Relaxed structures from a DFT study of interstitial H in amorphous In-Zn oxide (In:Zn = 5:1)

They can include metastable forms and reference structures, such as a clean host or a free molecule. Learned potentials proposed many of the starting structures, and made any amorphous part.

A periodic cell (HIn60O102Zn12, charge +1), relaxed in HSE06:
175
Lattice="13.2382 0 0 0 13.2382 0 0 0 13.2382" pbc="T T T"
O 7.363 2.075 0.164
In 13.059 12.143 0.208
In 11.106 1.806 0.346
Zn 7.312 8.03 0.398
Zn 7.944 0.249 0.571
O 5.861 6.708 0.575
O 12.575 8.413 0.579
In 5.365 1.904 0.693
In 9.221 10.688 0.691
In 2.409 10.31 0.774
In 5.693 11.059 0.869
O 2.6 5.96 1.003
In 3.972 7.544 0.987
O 1.343 3.335 1.146
O 10.24 3.522 1.066
O 10.695 6.171 1.1
O 11.177 11.418 1.058
O 6.005 13.088 1.202
In 3.319 4.16 1.374
In 0.744 6.977 1.362
O 12.44 0.709 1.515
O 2.128 8.456 1.487
O 9.518 0.836 1.603
In 1.371 1.357 1.663
O 7.871 4.796 1.742
O 4.485 9.629 1.651
O 0.793 11.093 1.818
O 3.662 2.152 1.945
O 9.976 9.26 2.102
In 12.1 9.725 2.137
O 7.647 11.198 2.116
In 8.405 2.778 2.162
Zn 9.665 7.313 2.232
O 7.757 7.811 2.379
In 11.202 4.678 2.586
O 13.141 5.587 2.552
In 6.482 6.069 2.613
In 10.987 12.87 2.687
O 6.477 2.035 2.822
O 4.763 7.328 3.057
O 4.554 4.673 3.183
In 6.235 13.131 3.297
O 1.509 0.345 3.405
In 8.243 9.648 3.412
O 12.142 11.353 3.632
O 12.447 3.302 3.689
O 12.662 8.383 3.714
In 4.512 2.689 3.836
O 9.696 3.444 3.762
O 10.214 6.205 3.815
In 4.549 9.347 3.776
In 1.047 11.533 3.913
O 2.527 9.886 4.127
O 5.042 11.408 4.129
In 0.741 4.603 4.176
O 10.245 0.49 4.383
O 4.648 0.744 4.51
In 3.995 6.173 4.63
O 9.522 10.781 4.556
O 2.286 3.184 4.717
O 1.93 6.426 4.658
O 6.646 9.354 4.691
O 6.868 5.854 4.815
In 1.199 8.476 4.819
In 11.145 2.268 4.882
Zn 11.62 7.056 4.881
In 8.905 4.975 4.978
O 7.256 12.994 5.12
In 1.428 1.229 5.313
In 11.414 10.197 5.277
Zn 3.735 12.384 5.289
O 4.468 8.017 5.644
O 0.247 10.21 5.646
Zn 6.554 7.657 5.721
O 1.891 12.354 5.707
In 9.289 12.483 5.728
O 12.703 1.157 5.807
O 12.87 5.68 5.751
O 5.072 3.035 5.914
In 6.324 11.084 5.891
O 7.965 3.336 5.969
O 10.91 8.397 6.105
In 5.87 1.069 6.238
Zn 6.406 4.413 6.285
O 3.676 5.456 6.668
O 9.941 5.498 6.683
O 11.165 11.716 6.838
O 10.934 2.851 6.937
In 3.184 3.385 6.852
In 1.563 6.01 6.875
O 4.988 12.454 6.89
O 2.777 1.391 6.977
O 1.556 8.083 7.002
O 7.767 7.88 7.14
O 8.059 11.248 7.133
O 1.162 4.011 7.302
In 11.806 4.75 7.324
In 0.829 11.257 7.304
O 9.569 0.584 7.415
In 3.613 8.791 7.403
O 5.468 9.869 7.547
In 11.77 0.732 7.614
In 8.864 2.591 7.617
In 9.772 7.378 7.558
O 6.951 1.285 7.946
O 6.488 5.11 8.043
O 0.359 13.046 8.248
O 11.827 6.781 8.332
In 7.466 9.505 8.344
O 2.623 10.563 8.253
In 10.898 10.602 8.547
In 8.107 12.806 8.618
In 4.643 5.605 8.738
O 12.88 10.056 8.707
In 2.301 0.548 8.779
In 0.163 8.024 8.764
In 4.714 11.443 8.829
O 9.572 9.096 8.913
O 4.043 7.553 8.975
O 3.514 3.86 9.061
O 1.396 6.18 9.182
O 12.309 4.246 9.343
In 1.236 4.024 9.404
O 8.963 3.396 9.529
O 9.27 6.426 9.517
O 6.755 11.429 9.521
O 4.235 0.115 9.618
Zn 5.823 1.236 9.574
O 11.469 1.234 9.672
In 7.643 5.172 9.758
O 9.667 11.741 9.771
O 1.498 2.019 10.04
Zn 11.291 6.066 10.088
O 7.877 0.63 10.431
O 5.937 2.939 10.411
O 7.156 8.842 10.367
In 10.946 3.196 10.549
O 4.182 10.176 10.47
In 2.09 10.378 10.455
O 1.77 12.494 10.477
O 5.746 6.082 10.588
O 1.13 8.509 10.579
In 5.105 8.226 10.671
In 0.028 0.825 10.882
In 9.287 8.027 10.855
In 9.981 0.064 11.062
In 4.001 3.269 11.142
O 11.49 7.88 11.127
In 2.041 6.664 11.218
In 7.648 10.823 11.243
In 7.787 2.498 11.376
O 2.169 4.463 11.375
H 10.235 10.428 11.469
O 10.834 5.014 11.686
O 7.749 4.564 11.823
O 9.841 1.96 11.911
O 9.582 9.882 11.918
O 11.884 12.932 11.925
Zn 12.989 8.977 11.979
In 3.119 13.066 11.957
O 12.548 2.593 12.081
O 3.633 7.683 12.065
O 4.19 1.487 12.218
O 0.941 10.549 12.346
Zn 6.015 5.339 12.44
O 8.637 12.223 12.542
O 0.342 6.166 12.554
O 8.685 7.177 12.629
In 0.533 4.116 12.698
Zn 11.611 6.799 12.776
O 7.01 9.897 13.01
O 1.368 0.347 13.056
O 4.763 3.942 13.076
O 3.808 11.558 13.149
In 9.216 5.159 13.19

A periodic cell (HIn60O102Zn12, charge +1), relaxed in r2SCAN:
175
Lattice="13.2382 0 0 0 13.2382 0 0 0 13.2382" pbc="T T T"
O 3.769 11.656 0.053
O 7.394 1.989 0.224
In 11.152 1.716 0.335
Zn 7.242 8.072 0.303
In 13.113 12.171 0.255
Zn 7.979 0.13 0.644
O 5.84 6.673 0.582
O 12.557 8.438 0.554
In 9.479 10.533 0.554
In 5.377 1.862 0.716
In 2.415 10.264 0.737
In 5.687 11.02 0.809
O 2.583 5.983 0.928
O 10.26 3.458 1.043
O 10.736 6.151 1.065
In 3.972 7.552 1.058
O 11.279 11.401 1.094
O 1.386 3.345 1.18
In 3.351 4.189 1.347
O 6.067 13.029 1.28
In 0.709 7.033 1.42
O 12.502 0.697 1.6
O 9.544 0.78 1.636
O 2.122 8.476 1.649
In 1.45 1.35 1.651
O 7.871 4.746 1.712
O 4.473 9.627 1.678
O 7.698 10.84 1.707
O 0.838 11.078 1.845
O 3.664 2.142 1.946
In 8.417 2.726 2.155
Zn 9.698 7.286 2.191
O 10.101 9.203 2.175
In 12.2 9.715 2.179
O 7.787 7.792 2.281
O 13.17 5.483 2.446
In 11.221 4.618 2.555
In 6.512 6.062 2.59
In 10.997 12.837 2.734
O 6.43 2.077 2.849
O 4.806 7.344 3.088
O 4.556 4.706 3.157
In 8.277 9.623 3.322
O 1.595 0.348 3.413
In 6.113 13.225 3.358
O 12.831 8.21 3.57
O 12.493 3.262 3.676
O 12.176 11.34 3.681
O 9.715 3.407 3.755
O 10.239 6.167 3.775
In 4.569 9.371 3.788
In 4.45 2.741 3.862
In 1.085 11.551 3.918
In 0.782 4.595 4.119
O 5.037 11.455 4.141
O 2.583 9.939 4.239
O 10.242 0.487 4.422
O 9.492 10.879 4.457
O 4.556 0.798 4.58
O 1.967 6.408 4.647
O 6.67 9.386 4.633
O 2.332 3.219 4.732
In 4.046 6.177 4.663
O 6.875 5.859 4.797
Zn 11.672 7.046 4.785
In 1.256 8.469 4.81
In 11.188 2.249 4.878
In 8.917 4.959 4.951
O 7.225 13.046 5.133
In 1.462 1.261 5.314
In 11.346 10.228 5.303
Zn 3.715 12.375 5.325
O 0.203 10.134 5.638
O 12.875 5.665 5.699
Zn 6.568 7.678 5.658
O 4.506 8.026 5.676
O 1.877 12.369 5.731
O 12.729 1.117 5.798
In 9.254 12.502 5.756
O 5.074 3.119 5.932
In 6.326 11.101 5.884
O 7.932 3.329 5.952
O 10.862 8.356 5.964
In 5.838 1.137 6.273
Zn 6.424 4.471 6.314
O 9.922 5.446 6.697
O 3.685 5.54 6.733
O 10.963 2.82 6.944
In 3.22 3.445 6.935
In 1.536 6.017 6.853
O 11.178 11.668 6.899
O 4.981 12.496 6.9
O 2.825 1.434 6.98
O 1.572 8.09 7.022
O 7.787 7.89 7.056
O 8.045 11.244 7.128
In 0.786 11.255 7.25
O 1.162 4.019 7.333
In 11.826 4.735 7.299
O 9.574 0.558 7.454
In 9.779 7.371 7.514
In 3.613 8.779 7.453
O 5.427 9.907 7.533
In 11.782 0.736 7.639
In 8.878 2.561 7.573
O 6.952 1.304 7.97
O 6.483 5.185 8.06
O 2.592 10.589 8.22
O 0.369 13.047 8.194
O 11.841 6.794 8.269
In 7.414 9.447 8.34
In 8.049 12.782 8.642
In 10.913 10.591 8.665
In 2.251 0.606 8.763
In 4.651 5.772 8.771
In 0.171 8.005 8.812
O 12.95 10.1 8.832
In 4.658 11.513 8.794
O 9.558 9.073 8.883
O 3.558 3.98 9.098
O 1.451 6.225 9.202
O 4.103 7.728 9.2
O 12.312 4.277 9.342
O 9.007 3.295 9.513
In 1.249 4.098 9.457
O 9.29 6.385 9.489
O 6.718 11.307 9.535
O 4.197 0.185 9.633
Zn 5.834 1.245 9.629
O 11.553 1.213 9.72
In 7.738 5.01 9.715
O 9.62 11.78 9.747
Zn 11.289 6.048 10.04
O 1.573 2.104 10.075
O 7.026 8.595 10.247
In 1.813 10.491 10.33
O 5.97 2.992 10.401
O 7.71 0.547 10.482
H 6.373 6.927 10.538
O 1.664 12.6 10.47
In 10.979 3.171 10.565
O 5.928 6.048 10.639
O 1.124 8.523 10.621
O 3.938 10.588 10.583
In 9.283 7.992 10.862
In 4.996 8.821 10.949
In 0.109 0.914 11.026
In 10.003 0.004 11.11
In 3.998 3.243 11.14
O 11.51 7.85 11.074
In 2.099 6.728 11.282
In 7.723 10.788 11.251
In 7.78 2.407 11.431
O 2.214 4.523 11.43
O 10.845 5.017 11.665
O 7.805 4.469 11.823
O 9.834 1.926 11.899
O 9.393 9.759 11.906
In 3.201 12.991 11.855
Zn 12.93 8.996 11.968
O 12.578 2.667 12.12
O 11.853 13.124 12.117
O 4.254 1.442 12.205
O 3.595 7.889 12.173
O 0.877 10.586 12.342
Zn 6.161 5.252 12.561
O 0.352 6.233 12.554
O 8.566 7.073 12.598
O 6.362 9.696 12.567
O 8.688 12.194 12.563
Zn 11.639 6.774 12.73
In 0.554 4.198 12.778
O 1.403 0.392 12.995
O 4.815 3.914 13.075
In 9.252 5.117 13.186

A periodic cell (HIn60O102Zn12, charge +1), relaxed in HSE06:
175
Lattice="13.2382 0 0 0 13.2382 0 0 0 13.2382" pbc="T T T"
O 3.764 11.634 0.01
O 7.373 1.972 0.214
In 13.091 12.172 0.238
In 11.13 1.73 0.329
Zn 7.245 8.055 0.307
In 9.473 10.544 0.547
O 5.838 6.671 0.601
O 12.574 8.411 0.572
Zn 7.965 0.121 0.651
In 5.37 1.856 0.721
In 2.398 10.296 0.746
In 5.671 11.009 0.807
O 2.606 5.973 1.021
In 3.975 7.554 1.045
O 10.25 3.459 1.053
O 10.722 6.134 1.066
O 11.272 11.397 1.086
O 1.401 3.335 1.164
O 6.047 13.008 1.296
In 3.365 4.178 1.368
In 0.73 7.003 1.415
O 2.119 8.472 1.531
O 12.474 0.706 1.578
O 9.537 0.777 1.629
In 1.411 1.356 1.665
O 7.848 4.744 1.696
O 4.456 9.639 1.688
O 7.693 10.824 1.687
O 0.823 11.094 1.836
O 3.68 2.154 1.964
In 8.406 2.737 2.152
Zn 9.707 7.288 2.199
O 10.096 9.21 2.155
In 12.194 9.704 2.172
O 7.795 7.792 2.291
O 13.163 5.507 2.491
In 11.216 4.622 2.56
In 6.518 6.073 2.601
In 11.003 12.841 2.719
O 6.437 2.061 2.843
O 4.805 7.352 3.09
O 4.558 4.705 3.193
In 8.273 9.634 3.307
O 1.55 0.36 3.417
In 6.098 13.222 3.362
O 12.814 8.249 3.608
O 12.468 3.288 3.698
O 12.17 11.331 3.663
O 9.696 3.411 3.754
O 10.247 6.159 3.778
In 4.556 9.377 3.791
In 4.457 2.744 3.877
In 1.073 11.549 3.913
In 0.763 4.601 4.152
O 2.551 9.918 4.189
O 5.026 11.452 4.162
O 10.271 0.474 4.416
O 9.488 10.862 4.459
O 4.569 0.806 4.584
O 6.671 9.403 4.621
O 2.312 3.216 4.735
In 4.028 6.199 4.654
O 1.959 6.421 4.67
O 6.903 5.866 4.798
Zn 11.664 7.047 4.806
In 1.24 8.479 4.835
In 11.17 2.254 4.881
In 8.93 4.962 4.962
O 7.227 13.037 5.117
In 1.449 1.262 5.321
In 11.354 10.228 5.292
Zn 3.717 12.393 5.345
Zn 6.586 7.694 5.647
O 0.207 10.155 5.646
O 12.888 5.666 5.735
O 4.499 8.042 5.674
O 1.871 12.369 5.711
In 9.262 12.494 5.74
O 12.726 1.165 5.824
O 5.085 3.092 5.947
In 6.327 11.102 5.884
O 7.959 3.35 5.975
O 10.874 8.375 5.982
In 5.86 1.119 6.271
Zn 6.432 4.464 6.314
O 3.707 5.526 6.717
O 9.938 5.502 6.681
O 10.947 2.854 6.928
In 3.233 3.436 6.933
In 1.564 6.018 6.861
O 11.155 11.656 6.875
O 4.992 12.496 6.904
O 2.793 1.439 6.989
O 1.587 8.084 7.032
O 7.791 7.916 7.064
O 8.036 11.258 7.123
O 1.209 4.035 7.341
In 11.803 4.762 7.31
In 0.803 11.258 7.253
O 9.59 0.564 7.425
In 9.781 7.403 7.521
In 3.63 8.783 7.458
O 5.434 9.92 7.54
In 11.789 0.749 7.64
In 8.886 2.551 7.578
O 6.969 1.279 7.96
O 6.503 5.156 8.077
O 2.594 10.584 8.217
O 0.373 13.039 8.19
O 11.845 6.82 8.288
In 7.421 9.465 8.342
In 10.922 10.595 8.641
In 8.089 12.777 8.64
In 2.248 0.607 8.773
In 4.679 5.749 8.761
In 0.184 8.017 8.798
O 12.943 10.094 8.808
In 4.675 11.514 8.802
O 9.561 9.093 8.893
O 3.577 3.98 9.104
O 1.439 6.224 9.215
O 4.131 7.695 9.16
O 12.314 4.284 9.332
In 1.253 4.093 9.444
O 9.02 3.314 9.497
O 9.293 6.413 9.493
O 6.739 11.334 9.542
O 4.193 0.175 9.623
Zn 5.848 1.226 9.614
O 11.566 1.244 9.698
In 7.771 5.025 9.718
O 9.681 11.816 9.717
Zn 11.294 6.058 10.048
O 1.537 2.097 10.06
O 7.011 8.63 10.244
In 1.83 10.496 10.337
O 5.961 2.949 10.429
O 7.765 0.571 10.459
H 6.402 6.924 10.539
O 3.946 10.527 10.543
O 1.666 12.603 10.483
In 10.979 3.174 10.554
O 5.963 6.05 10.631
O 1.127 8.532 10.612
In 9.307 8.002 10.873
In 4.981 8.773 10.925
In 0.072 0.914 10.995
O 11.505 7.843 11.112
In 9.968 13.228 11.134
In 4.012 3.248 11.151
In 2.079 6.716 11.259
In 7.666 10.741 11.268
In 7.781 2.407 11.435
O 2.217 4.507 11.414
O 10.835 5.003 11.658
O 7.81 4.459 11.817
O 9.839 1.923 11.889
O 9.354 9.761 11.914
In 3.151 13.025 11.897
Zn 12.943 8.988 11.984
O 12.572 2.66 12.119
O 3.627 7.782 12.134
O 11.845 13.115 12.091
O 4.214 1.456 12.229
O 0.87 10.595 12.335
Zn 6.165 5.251 12.57
O 0.376 6.193 12.57
O 8.563 7.065 12.581
O 6.325 9.678 12.577
O 8.644 12.177 12.55
Zn 11.657 6.746 12.746
In 0.583 4.157 12.751
O 1.382 0.387 13.027
O 4.809 3.914 13.081
In 9.248 5.116 13.179

A periodic cell (HIn60O102Zn12, charge +1), relaxed in r2SCAN:
175
Lattice="13.2382 0 0 0 13.2382 0 0 0 13.2382" pbc="T T T"
O 7.399 2.039 0.214
In 13.084 12.174 0.236
In 11.16 1.786 0.319
Zn 7.249 8.055 0.322
In 9.454 10.497 0.535
Zn 7.965 0.161 0.625
O 5.843 6.668 0.606
O 12.468 8.37 0.589
In 5.383 1.885 0.726
In 5.705 11.004 0.749
In 2.429 10.343 0.771
O 10.317 3.611 0.994
O 10.883 6.377 1
H 11.374 7.268 0.988
In 3.963 7.571 1.032
O 2.585 5.975 1.085
O 11.248 11.398 1.09
O 1.378 3.329 1.24
O 6.055 13.031 1.267
In 3.356 4.175 1.402
In 0.719 7.02 1.452
O 2.098 8.497 1.492
O 12.475 0.722 1.584
O 9.549 0.857 1.591
In 1.433 1.329 1.69
O 4.448 9.673 1.676
O 7.702 10.862 1.714
O 7.98 4.833 1.783
O 0.812 11.106 1.855
O 3.666 2.128 1.974
In 8.41 2.755 2.135
O 10.084 9.162 2.172
In 12.186 9.734 2.192
Zn 9.572 7.251 2.283
O 7.727 7.807 2.314
O 13.147 5.475 2.47
In 11.254 4.584 2.596
In 6.464 6.054 2.601
In 10.972 12.851 2.704
O 6.428 2.085 2.838
O 4.764 7.359 3.082
O 4.589 4.703 3.191
In 8.263 9.655 3.331
In 6.072 13.215 3.348
O 1.573 0.328 3.446
O 12.88 8.195 3.513
O 12.509 3.238 3.718
O 9.721 3.392 3.734
O 10.253 6.132 3.726
O 12.151 11.354 3.677
In 4.548 9.382 3.784
In 4.457 2.735 3.888
In 1.059 11.537 3.953
In 0.795 4.593 4.136
O 2.539 9.918 4.2
O 4.991 11.459 4.165
O 10.208 0.501 4.38
O 9.48 10.923 4.434
O 4.54 0.793 4.597
O 6.651 9.404 4.628
O 2.325 3.198 4.738
In 4.021 6.192 4.671
O 1.951 6.413 4.651
Zn 11.697 7.054 4.725
O 6.873 5.866 4.792
In 11.168 2.232 4.894
In 8.892 4.942 4.925
In 1.231 8.469 4.86
O 7.186 13.055 5.121
In 1.436 1.242 5.339
In 11.316 10.274 5.318
Zn 3.695 12.383 5.375
O 12.868 5.683 5.654
Zn 6.543 7.693 5.658
O 4.488 8.039 5.672
O 0.173 10.15 5.65
In 9.213 12.543 5.732
O 12.701 1.09 5.809
O 10.8 8.363 5.82
O 1.855 12.347 5.772
O 7.919 3.324 5.938
In 6.294 11.107 5.893
O 5.059 3.108 5.952
In 5.822 1.126 6.297
Zn 6.409 4.468 6.307
O 9.92 5.449 6.642
O 3.643 5.519 6.724
O 10.937 2.825 6.941
In 3.177 3.433 6.915
In 1.513 6.045 6.891
O 11.144 11.721 6.895
O 4.965 12.487 6.943
O 2.787 1.42 7
O 7.796 7.911 7.021
O 1.546 8.108 7.045
O 8.039 11.281 7.102
In 11.836 4.716 7.228
O 1.096 4.033 7.309
In 0.796 11.212 7.312
O 9.533 0.613 7.417
In 9.787 7.392 7.424
In 3.605 8.786 7.461
O 5.46 9.878 7.536
In 11.744 0.696 7.631
In 8.84 2.627 7.611
O 6.927 1.331 7.992
O 6.468 5.199 8.04
O 11.825 6.775 8.159
In 7.495 9.502 8.285
O 2.613 10.591 8.267
O 0.336 13.019 8.251
In 8.065 12.828 8.639
In 10.934 10.649 8.683
In 2.265 0.534 8.775
In 4.626 5.697 8.788
O 9.634 9.085 8.797
O 12.916 10.063 8.807
In 0.063 7.987 8.931
In 4.713 11.446 8.861
O 3.493 3.915 9.069
O 3.997 7.635 9.132
O 1.355 6.188 9.228
O 12.255 4.275 9.317
In 1.21 4.045 9.437
O 9.253 6.444 9.45
O 8.95 3.414 9.534
O 6.758 11.394 9.525
O 4.2 0.129 9.687
Zn 5.824 1.218 9.658
O 11.491 1.208 9.693
O 9.63 11.827 9.726
In 7.612 5.199 9.777
Zn 11.156 5.97 9.855
O 1.51 2.045 10.047
O 7.217 8.742 10.223
O 5.945 2.986 10.387
In 2.021 10.4 10.443
O 7.769 0.627 10.484
In 10.938 3.147 10.521
O 4.124 10.27 10.529
O 1.693 12.521 10.493
O 5.737 6.108 10.633
O 1.141 8.508 10.671
In 9.337 8.048 10.823
In 5.181 8.376 10.834
In 0.038 0.852 10.935
O 11.612 7.824 10.914
In 4.022 3.282 11.144
In 9.914 0.004 11.163
In 2.136 6.695 11.22
In 7.691 10.707 11.235
In 7.776 2.504 11.404
O 2.228 4.481 11.406
O 10.729 5.02 11.604
O 7.717 4.561 11.846
O 9.511 9.823 11.846
O 9.824 1.968 11.914
In 3.158 13.081 11.887
Zn 12.95 8.968 12.029
O 12.57 2.674 12.074
O 3.659 7.737 12.141
O 11.821 13.119 12.097
O 4.249 1.491 12.222
Zn 5.984 5.35 12.441
Zn 11.775 6.495 12.352
O 0.875 10.567 12.374
O 0.425 6.16 12.582
O 8.669 7.16 12.631
O 6.422 9.613 12.605
O 8.614 12.167 12.568
In 0.641 4.105 12.771
O 1.383 0.396 13.026
O 4.794 3.929 13.114
In 9.193 5.193 13.175
O 3.795 11.648 13.194

A periodic cell (HIn60O102Zn12, charge +1), relaxed in HSE06:
175
Lattice="13.2382 0 0 0 13.2382 0 0 0 13.2382" pbc="T T T"
O 7.362 2.033 0.209
In 13.06 12.191 0.218
In 11.13 1.802 0.306
Zn 7.255 8.036 0.331
In 9.43 10.521 0.546
Zn 7.928 0.164 0.645
O 5.848 6.658 0.631
O 12.436 8.344 0.622
In 5.361 1.901 0.736
O 2.044 8.427 0.791
In 2.404 10.385 0.754
In 5.665 10.985 0.778
O 10.32 3.616 0.999
O 10.865 6.371 1.008
H 11.365 7.254 0.993
In 3.965 7.568 0.994
O 11.226 11.417 1.089
O 1.4 3.339 1.193
O 6.012 13.013 1.29
In 3.353 4.209 1.429
In 0.726 7.042 1.515
O 12.444 0.74 1.557
O 9.528 0.869 1.59
O 2.626 6.043 1.562
In 1.408 1.359 1.709
O 4.35 9.677 1.686
O 7.679 10.86 1.727
O 7.976 4.832 1.77
O 0.784 11.072 1.839
O 3.675 2.177 1.999
In 8.399 2.769 2.138
O 10.067 9.187 2.174
In 12.156 9.737 2.187
Zn 9.579 7.259 2.294
O 7.737 7.812 2.331
O 13.122 5.499 2.521
In 11.25 4.583 2.601
In 6.477 6.06 2.616
In 10.98 12.873 2.691
O 6.435 2.069 2.835
O 4.793 7.395 3.084
O 4.652 4.709 3.24
In 8.255 9.667 3.335
O 1.524 0.332 3.44
In 6.05 13.212 3.354
O 12.942 8.204 3.479
O 12.5 3.248 3.729
O 9.714 3.4 3.731
O 10.266 6.132 3.731
O 12.141 11.346 3.666
In 4.535 9.389 3.799
In 4.482 2.746 3.9
In 1.049 11.523 3.932
O 2.475 9.85 4.059
In 0.781 4.605 4.163
O 4.966 11.45 4.193
O 10.24 0.488 4.383
O 9.466 10.904 4.47
O 4.55 0.802 4.598
In 3.992 6.223 4.629
O 6.649 9.426 4.632
O 2.309 3.196 4.735
O 1.938 6.43 4.705
Zn 11.715 7.05 4.719
O 6.923 5.882 4.795
In 11.16 2.241 4.894
In 8.919 4.951 4.941
In 1.213 8.474 4.913
O 7.178 13.043 5.107
In 1.422 1.239 5.332
In 11.318 10.295 5.326
Zn 3.697 12.415 5.407
O 12.878 5.685 5.687
Zn 6.567 7.705 5.651
O 4.469 8.064 5.665
O 0.178 10.166 5.657
O 1.847 12.331 5.74
In 9.202 12.548 5.719
O 12.702 1.127 5.828
O 10.854 8.379 5.824
O 7.952 3.337 5.942
In 6.289 11.107 5.907
O 5.072 3.075 5.966
In 5.839 1.108 6.299
Zn 6.421 4.459 6.28
O 9.935 5.508 6.638
O 3.674 5.498 6.691
O 10.921 2.864 6.915
In 3.184 3.424 6.899
In 1.555 6.046 6.907
O 11.149 11.719 6.9
O 2.755 1.419 6.997
O 7.822 7.954 7.021
O 4.973 12.488 6.954
O 1.562 8.105 7.069
O 8.026 11.301 7.112
In 11.815 4.748 7.241
O 1.141 4.052 7.316
In 0.806 11.221 7.314
O 9.538 0.618 7.386
In 9.81 7.434 7.428
In 3.626 8.79 7.471
In 11.741 0.691 7.614
In 8.846 2.621 7.607
O 5.47 9.891 7.553
O 6.941 1.307 7.985
O 6.512 5.149 8.033
O 11.834 6.81 8.181
In 7.51 9.518 8.299
O 2.615 10.595 8.262
O 0.341 13.017 8.258
In 8.097 12.827 8.647
In 10.956 10.658 8.687
In 2.275 0.545 8.783
In 4.675 5.643 8.76
O 9.645 9.111 8.815
O 12.926 10.062 8.797
In 0.087 7.997 8.938
In 4.727 11.434 8.887
O 3.506 3.906 9.067
O 4.055 7.578 9.056
O 12.256 4.286 9.307
O 1.347 6.191 9.252
In 1.216 4.045 9.42
O 8.959 3.421 9.516
O 9.273 6.476 9.466
Zn 5.833 1.197 9.648
O 11.488 1.249 9.64
O 6.772 11.41 9.552
O 4.199 0.11 9.68
O 9.693 11.876 9.702
In 7.66 5.212 9.766
Zn 11.177 5.995 9.879
O 1.471 2.041 10.025
O 7.198 8.754 10.226
O 5.921 2.936 10.427
In 2.013 10.423 10.441
O 7.797 0.641 10.473
In 10.928 3.154 10.502
O 4.106 10.181 10.492
O 1.702 12.546 10.503
O 5.813 6.072 10.576
O 1.165 8.516 10.68
In 13.22 0.83 10.839
In 9.364 8.062 10.845
In 5.176 8.294 10.762
O 11.627 7.807 10.966
In 4.015 3.287 11.157
In 2.098 6.683 11.238
In 9.871 13.223 11.2
In 7.62 10.674 11.275
In 7.766 2.504 11.408
O 2.209 4.45 11.395
O 10.758 5.007 11.617
O 7.731 4.549 11.839
O 9.82 1.962 11.898
O 9.45 9.832 11.868
In 3.115 13.11 11.931
O 11.817 13.105 12.046
O 12.549 2.633 12.052
O 3.8 7.427 12.069
Zn 13.012 8.96 12.093
O 4.196 1.514 12.259
O 0.831 10.629 12.331
Zn 5.978 5.372 12.42
Zn 11.816 6.475 12.391
O 8.666 7.149 12.619
O 8.566 12.165 12.577
In 0.622 4.039 12.718
O 0.469 6.101 12.654
O 6.401 9.608 12.653
O 1.397 0.362 13.111
O 4.748 3.969 13.118
O 3.799 11.624 13.14
In 9.197 5.192 13.166
